Relaxed structures from a DFT study of an O vacancy near the interface of amorphous Al2O3 on β-Ga2O3(-201)

They can include metastable forms and reference structures, such as a clean host or a free molecule. Learned potentials proposed many of the starting structures, and made any amorphous part.

A periodic cell (Al96Ga120O323), relaxed in HSE06:
539
Lattice="10.9108 10.5813 0 -10.2616 10.5813 0 0 0 25.3893" pbc="T T T"
Al 0.463 9.926 0.021
Al 0.797 20.531 0.021
Ga -4.614 8.686 0.115
Ga 5.973 8.697 0.117
Ga 3.68 6.655 0.206
Ga 3.999 17.243 0.218
Ga -0.696 2.277 0.334
Ga 1.711 4.263 0.354
Ga -2.428 10.729 0.417
Ga 8.174 10.738 0.427
Ga -0.387 12.83 0.357
Ga 2.009 14.821 0.438
O 3.387 4.858 0.824
O -5.137 6.944 0.769
O 5.451 6.953 0.769
O 3.697 15.44 0.816
O 1.012 2.697 1.033
O -2.98 9.083 1.025
O 7.612 9.089 1.024
O 0.415 5.525 1.052
O -5.82 9.957 1.099
O 4.765 9.959 1.108
O 1.311 13.251 1.074
O 0.723 16.102 1.069
O -2.186 6.135 1.16
O -0.668 11.046 1.171
O 9.933 11.063 1.167
O -6.375 12.491 1.24
O 4.209 12.494 1.238
O -4.052 14.604 1.165
O 6.535 14.6 1.157
O -1.868 16.719 1.169
O 2.62 7.69 1.285
O -0.096 8.493 1.312
O -8.733 10.436 1.313
O 1.847 10.426 1.316
O -3.611 12.026 1.253
O 6.981 12.02 1.26
O 2.94 18.278 1.292
O 0.23 19.082 1.317
O -1.761 3.388 1.417
O -1.446 13.967 1.416
Ga -4.132 5.889 2.011
Ga -3.81 16.479 2.011
Ga 4.663 14.347 2.08
Ga -5.927 14.352 2.089
Ga 1.045 7.182 2.235
Ga -1.892 8.029 2.179
Ga -7.369 9.286 2.163
Ga 3.216 9.276 2.16
Ga -8.188 12.203 2.212
Ga 2.4 12.185 2.23
Ga -1.569 18.618 2.183
Ga 1.365 17.779 2.25
Ga -5.196 11.38 2.417
Ga 5.393 11.379 2.414
Ga -1.204 4.95 2.474
Ga -2.991 13.489 2.485
Ga 7.598 13.486 2.475
Ga -0.882 15.533 2.478
Ga 0.261 10.109 2.623
Ga 0.586 20.701 2.621
O 4.94 5.322 3.12
O -3.469 7.369 3.138
O 7.117 7.374 3.14
O 5.26 15.9 3.112
O 2.766 3.212 3.163
O 3.083 13.801 3.152
O -0.689 6.716 3.257
O -6.945 10.971 3.294
O 3.64 10.974 3.298
O -4.754 13.11 3.335
O 5.831 13.111 3.333
O -0.366 17.303 3.263
O -2.918 4.641 3.358
O 2.077 6.034 3.43
O -6.295 8.19 3.416
O 4.29 8.192 3.419
O 1.487 8.834 3.408
O -1.331 9.456 3.443
O 9.257 9.466 3.442
O -2.591 15.223 3.364
O 2.4 16.617 3.43
O 1.811 19.424 3.411
O 0.624 1.096 3.464
O -4.128 10.26 3.504
O 6.457 10.261 3.509
O 0.945 11.664 3.475
O -0.06 3.933 3.566
O -1.936 12.349 3.599
O 8.65 12.353 3.601
O 0.262 14.513 3.569
Ga 3.786 6.502 3.956
Ga -4.597 8.54 4.009
Ga 5.988 8.543 4.013
Ga 4.111 17.082 3.954
Ga -0.577 2.272 4.147
Ga 1.662 4.361 4.064
Ga -0.253 12.85 4.149
Ga 1.984 14.944 4.068
Ga -2.466 10.686 4.154
Ga 8.118 10.691 4.157
Ga -0.822 6.879 5.131
Ga -0.498 17.462 5.136
Ga -3.018 4.766 5.208
Ga 1.388 8.953 5.248
Ga -7.062 11.102 5.152
Ga 3.525 11.101 5.157
Ga -4.876 13.227 5.196
Ga 5.71 13.227 5.193
Ga -2.693 15.348 5.213
Ga 1.713 19.536 5.252
O -1.314 5.205 5.722
O 0.858 7.277 5.738
O -7.511 9.431 5.745
O 3.074 9.431 5.746
O -5.36 11.538 5.711
O 5.226 11.539 5.713
O -3.18 13.662 5.749
O 7.405 13.662 5.748
O -0.988 15.787 5.726
O 1.184 17.859 5.738
O 1.505 4.484 5.932
O 3.677 6.603 5.865
O -4.713 8.705 5.894
O 5.872 8.706 5.897
O 1.829 15.066 5.934
O 4.002 17.183 5.862
O -0.706 2.388 5.997
O -4.165 5.956 5.957
O -1.965 8.05 5.956
O 0.218 10.161 5.992
O -2.568 10.836 5.995
O 8.018 10.837 5.998
O -8.189 12.289 5.975
O 2.397 12.291 5.975
O -0.382 12.969 5.998
O -6.024 14.417 5.955
O 4.56 14.417 5.952
O -3.84 16.538 5.961
O -1.641 18.633 5.958
O 0.542 20.744 5.992
Ga 4.859 5.383 6.948
Ga -6.48 8.351 6.939
Ga 4.105 8.351 6.941
Ga 5.184 15.963 6.946
Ga 0.51 1.135 6.989
Ga 2.686 3.251 6.975
Ga -0.291 4.143 6.986
Ga 1.906 6.232 6.956
Ga -3.525 7.489 6.959
Ga 7.06 7.49 6.963
Ga -1.347 9.587 6.988
Ga 9.239 9.589 6.991
Ga -4.325 10.483 6.973
Ga 6.261 10.484 6.975
Ga 0.834 11.715 6.989
Ga -2.15 12.609 7.016
Ga 8.436 12.61 7.015
Ga 3.011 13.833 6.976
Ga 0.033 14.724 6.989
Ga 2.231 16.814 6.957
O 2.528 7.785 7.948
O 2.854 18.366 7.947
O 0.922 2.904 7.996
O -1.854 3.578 8.005
O 3.109 5.027 7.99
O 0.35 5.665 7.995
O -5.305 7.128 7.976
O 5.28 7.129 7.979
O -3.124 9.232 7.991
O 7.462 9.232 7.993
O -5.869 9.896 7.97
O 4.716 9.897 7.97
O -0.943 11.362 8.007
O 9.644 11.362 8.007
O -3.715 12.031 7.997
O 6.871 12.032 7.998
O 1.246 13.486 7.997
O -1.53 14.159 8.007
O 3.434 15.608 7.989
O 0.675 16.246 7.997
O -2.495 6.424 8.219
O -0.31 8.523 8.224
O -8.713 10.644 8.222
O 1.872 10.645 8.222
O -6.533 12.771 8.213
O 4.053 12.772 8.213
O -4.363 14.902 8.218
O 6.223 14.902 8.216
O -2.17 17.006 8.222
O 0.016 19.104 8.225
Ga -3.005 4.763 8.804
Ga -0.803 6.849 8.793
Ga 1.387 8.962 8.774
Ga -7.017 11.087 8.763
Ga 3.569 11.088 8.764
Ga -4.854 13.228 8.792
Ga 5.732 13.229 8.792
Ga -2.681 15.345 8.807
Ga -0.478 17.431 8.796
Ga 1.713 19.542 8.775
Ga -5.407 7.249 9.845
Ga 5.178 7.25 9.847
Ga 0.797 3.04 9.857
Ga 2.987 5.149 9.861
Ga -3.231 9.36 9.856
Ga 7.355 9.359 9.858
Ga -1.059 11.488 9.865
Ga 9.528 11.487 9.865
Ga 1.121 13.622 9.858
Ga 3.313 15.73 9.861
O 0.314 1.354 10.404
O 2.497 3.466 10.402
O 4.679 5.583 10.431
O -3.718 7.682 10.419
O 6.868 7.681 10.422
O -1.542 9.805 10.413
O 9.045 9.804 10.413
O 0.638 11.936 10.405
O 2.822 14.048 10.402
O 5.004 16.165 10.43
O -0.362 4.231 10.637
O -6.571 8.432 10.626
O 4.015 8.433 10.626
O 1.264 9.086 10.634
O -4.39 10.565 10.62
O 6.195 10.565 10.618
O -7.131 11.212 10.625
O 3.454 11.213 10.625
O -2.214 12.686 10.643
O 8.371 12.685 10.64
O -0.037 14.813 10.64
O 1.59 19.665 10.635
O -3.106 4.888 10.672
O 1.837 6.333 10.672
O -0.91 6.986 10.66
O -4.959 13.347 10.656
O 5.627 13.348 10.655
O -2.781 15.469 10.675
O 2.162 16.913 10.673
O -0.585 17.565 10.663
Ga -5.939 9.98 11.626
Ga 4.646 9.981 11.626
Ga -8.904 10.858 11.629
Ga 1.682 10.859 11.629
Ga -3.776 12.105 11.649
Ga 6.81 12.105 11.648
Ga -1.915 3.653 11.658
Ga 0.262 5.762 11.686
Ga -2.692 6.63 11.711
Ga 2.46 7.871 11.665
Ga -0.498 8.734 11.666
Ga -6.725 12.99 11.664
Ga 3.861 12.991 11.664
Ga -1.59 14.234 11.661
Ga -4.56 15.109 11.711
Ga 6.028 15.109 11.71
Ga 0.588 16.343 11.689
Ga -2.368 17.21 11.715
Ga 2.787 18.45 11.665
Ga -0.173 19.314 11.668
O 0.116 10.293 12.621
O -8.277 12.393 12.63
O 2.309 12.394 12.63
O 0.442 20.871 12.62
O -4.263 6.07 12.697
O -2.062 8.18 12.656
O -7.709 9.609 12.669
O 2.876 9.611 12.668
O -5.528 11.755 12.718
O 5.058 11.754 12.715
O -3.332 13.879 12.74
O 7.256 13.88 12.738
O -6.136 14.542 12.658
O 4.452 14.543 12.657
O -3.94 16.651 12.699
O -1.737 18.759 12.658
O -0.872 2.579 12.836
O -1.465 5.418 12.772
O 0.684 7.54 12.787
O -4.903 8.913 12.839
O 5.683 8.913 12.839
O -2.741 11.03 12.846
O 7.846 11.027 12.842
O -0.547 13.163 12.843
O -1.143 15.995 12.779
O 1.008 18.117 12.789
O 1.298 4.678 12.857
O 1.625 15.259 12.86
O 3.464 6.845 12.955
O 3.79 17.426 12.956
Ga 0.822 3 13.391
Ga -3.22 9.354 13.416
Ga 7.367 9.353 13.418
Ga -1.043 11.484 13.354
Ga 9.543 11.482 13.35
Ga 1.148 13.582 13.395
Ga 2.966 5.15 13.457
Ga -5.422 7.271 13.466
Ga 5.162 7.273 13.466
Ga 3.293 15.731 13.459
Al -7.794 9.729 14.439
Al 2.791 9.734 14.437
Al -5.595 11.791 14.523
Al 4.994 11.789 14.52
Al -3.378 13.959 14.537
Al 7.214 13.96 14.537
Al -1.444 5.495 14.596
Al 0.559 7.646 14.601
Al -1.122 16.068 14.603
Al 0.882 18.221 14.604
O -6.138 10.153 14.945
O 4.448 10.152 14.94
O -3.967 12.34 15.007
O 6.622 12.339 14.998
O -2.038 3.876 15.072
O 0.19 5.979 15.116
O -8.966 10.822 15.144
O 1.62 10.828 15.143
O -1.722 14.449 15.088
O 0.513 16.553 15.119
O 0.736 2.904 15.218
O 2.159 8.241 15.16
O -1.179 11.567 15.192
O 9.41 11.557 15.186
O 1.063 13.491 15.222
O -4.594 15.109 15.213
O 5.995 15.108 15.213
O 2.484 18.817 15.161
O 2.877 5.042 15.264
O -2.567 6.676 15.318
O -5.24 7.372 15.31
O 5.345 7.373 15.311
O -3.324 9.493 15.257
O 7.266 9.488 15.258
O 3.204 15.62 15.266
O -2.244 17.252 15.32
O -0.603 8.759 15.401
O -6.736 12.888 15.365
O 3.853 12.887 15.362
O -0.278 19.334 15.405
Al -4.145 6.068 15.918
Al -3.824 16.649 15.919
Al -8.409 12.288 16.009
Al 2.181 12.291 16.008
Al -2.956 11.247 16.116
Al 7.633 11.256 16.115
Al -6.206 14.481 16.107
Al 4.387 14.476 16.106
Al -0.941 2.733 16.211
Al -5.02 9.051 16.167
Al 5.565 9.054 16.165
Al -0.093 10.356 16.18
Al 10.498 10.355 16.173
Al -0.618 13.305 16.217
Al 1.362 5.165 16.449
Al -2.126 8.297 16.434
Al 8.456 8.295 16.431
Al 1.688 15.736 16.45
Al 2.333 8.318 16.965
Al 2.656 18.893 16.965
O 0.108 1.372 17.12
O -4.621 10.705 17.069
O 5.963 10.706 17.056
O 0.43 11.955 17.124
O -2.297 12.82 17.092
O 8.297 12.844 17.056
O -0.098 4.173 17.185
O -1.868 10.203 17.237
O 8.716 10.208 17.239
O 0.221 14.749 17.189
O 1.5 6.791 17.347
O -3.834 8.081 17.339
O 6.748 8.079 17.342
O -6.641 9.041 17.254
O 3.946 9.047 17.254
O 1.821 17.366 17.347
O 2.654 4.192 17.433
O -3.66 5.251 17.395
O 2.983 14.765 17.434
O -3.336 15.832 17.395
O 1.036 9.464 17.451
O -7.661 11.608 17.545
O 2.926 11.612 17.545
O 1.359 20.04 17.451
O -1.279 7.193 17.708
O -5.175 14.116 17.672
O 5.419 14.1 17.67
O -0.962 17.774 17.713
Al -6.177 10.71 17.914
Al 4.414 10.718 17.911
Al -3.3 13.992 18.082
Al 7.3 13.986 18.082
Al -9.189 11.006 18.283
Al 1.399 11.01 18.284
Al -2.383 5.948 18.362
Al -2.066 16.53 18.37
Al 3.802 4.124 18.733
Al 0.323 7.418 18.697
Al 4.138 14.697 18.73
Al 0.645 17.994 18.693
Al -2.485 11.145 18.817
Al 8.112 11.112 18.822
Al -0.37 4.108 18.917
Al -0.057 14.687 18.918
O -2.123 4.259 18.973
O -1.81 14.839 18.98
Al -3.956 8.275 19.111
Al 6.621 8.269 19.115
O -3.665 12.53 19.198
O 6.948 12.495 19.162
O 0.111 5.747 19.563
O 2.098 7.915 19.62
O 0.425 16.325 19.562
O 2.427 18.481 19.627
O 4.149 5.559 19.694
O -3.106 6.809 19.722
O -5.664 8.334 19.707
O 4.915 8.341 19.712
O -3.05 9.646 19.701
O 7.542 9.627 19.708
O -5.908 11.011 19.667
O 4.689 11.024 19.66
O 4.496 16.14 19.67
O -2.802 17.379 19.732
O 0.454 2.873 19.859
O -0.288 8.592 19.919
O -1.137 11.28 19.894
O 9.457 11.26 19.897
O 0.774 13.46 19.864
O 0.037 19.159 19.923
O -9.107 10.746 19.95
O 1.477 10.762 19.953
O -6.792 13.503 19.985
O 3.802 13.521 20.004
Al 3.597 7.184 20.116
Al 3.931 17.753 20.118
Al -5.095 12.629 20.29
Al 5.538 12.646 20.277
Al 1.927 3.07 20.827
Al 1.223 9.109 20.845
Al -6.179 9.696 20.793
Al 4.408 9.716 20.793
Al 2.252 13.652 20.821
Al 1.551 19.681 20.842
Al -0.064 1.269 20.902
Al -1.534 9.611 20.858
Al 9.055 9.598 20.866
Al 0.253 11.86 20.902
O 6.13 14.297 20.972
O -4.556 14.307 21.069
Al 0.337 5.803 21.315
Al 5.352 15.876 21.343
Al 0.628 16.399 21.31
Al 4.944 5.303 21.407
Al -2.596 6.491 21.393
Al -2.309 17.066 21.408
O 1.676 4.652 21.669
O 1.975 15.241 21.671
O -1.347 5.231 21.842
O -6.492 6.86 21.8
O 4.065 6.889 21.815
O -7.675 9.417 21.764
O 2.909 9.435 21.763
O -1.047 15.812 21.843
O 1.557 1.808 21.942
O -1.941 8.029 21.917
O 0.008 10.243 21.914
O -1.63 18.599 21.92
O 0.333 20.812 21.917
O 0.909 7.314 21.998
O -4.859 12.036 21.983
O 5.731 12.054 21.972
O 1.883 12.41 21.956
O 1.218 17.895 22.005
O -4.176 6.234 22.076
O 6.368 6.228 22.097
O -5.048 9.308 22.08
O 5.539 9.323 22.078
O -1.1 2.202 22.238
O -0.776 12.789 22.246
O -2.441 10.538 22.325
O 8.144 10.526 22.335
Al -4.1 10.626 22.748
Al -5.099 7.638 22.823
Al 5.48 7.662 22.835
Al 6.483 10.648 22.75
Al -4.646 13.682 22.779
Al 5.929 13.714 22.762
O 4.607 14.987 22.765
Al -1.697 3.729 22.901
Al -1.376 14.312 22.912
Al 2.843 4.742 23.099
Al -0.998 11.221 23.215
Al 9.591 11.223 23.214
Al 2.965 15.342 23.166
O -3.395 3.693 23.493
O -3.079 14.265 23.503
Al -7.481 9.405 23.552
Al 3.098 9.414 23.553
Al 1.748 1.726 23.663
Al 1.006 7.337 23.728
Al -1.947 8.289 23.663
Al 2.051 12.304 23.678
Al 1.299 17.953 23.735
Al -1.635 18.89 23.663
O -3.663 7.978 23.982
O 6.919 7.98 23.985
O 2.143 3.406 24.1
O -7.206 11.107 24.093
O 3.368 11.116 24.102
O 2.372 13.993 24.147
O 2.231 6.093 24.202
O -0.708 7.033 24.231
O -6.315 8.157 24.184
O 4.269 8.175 24.186
O 2.519 16.717 24.213
O -0.401 17.631 24.242
O 0.246 1.034 24.35
O 1.529 8.932 24.26
O 1.856 19.531 24.263
O -0.833 4.137 24.415
O -1.169 9.722 24.402
O 9.426 9.731 24.405
O 0.559 11.602 24.359
O -5.018 13.024 24.414
O 5.593 12.998 24.407
O -0.523 14.739 24.414
O -4.395 10.512 24.499
O 6.181 10.5 24.499
O -2.002 12.251 24.684
O 8.588 12.253 24.681
Al -5.783 11.549 25.147
Al 4.807 11.554 25.143
Al 7.142 13.451 25.146
Al -3.449 13.451 25.166
Al -0.992 5.657 25.296
Al -0.679 16.249 25.3
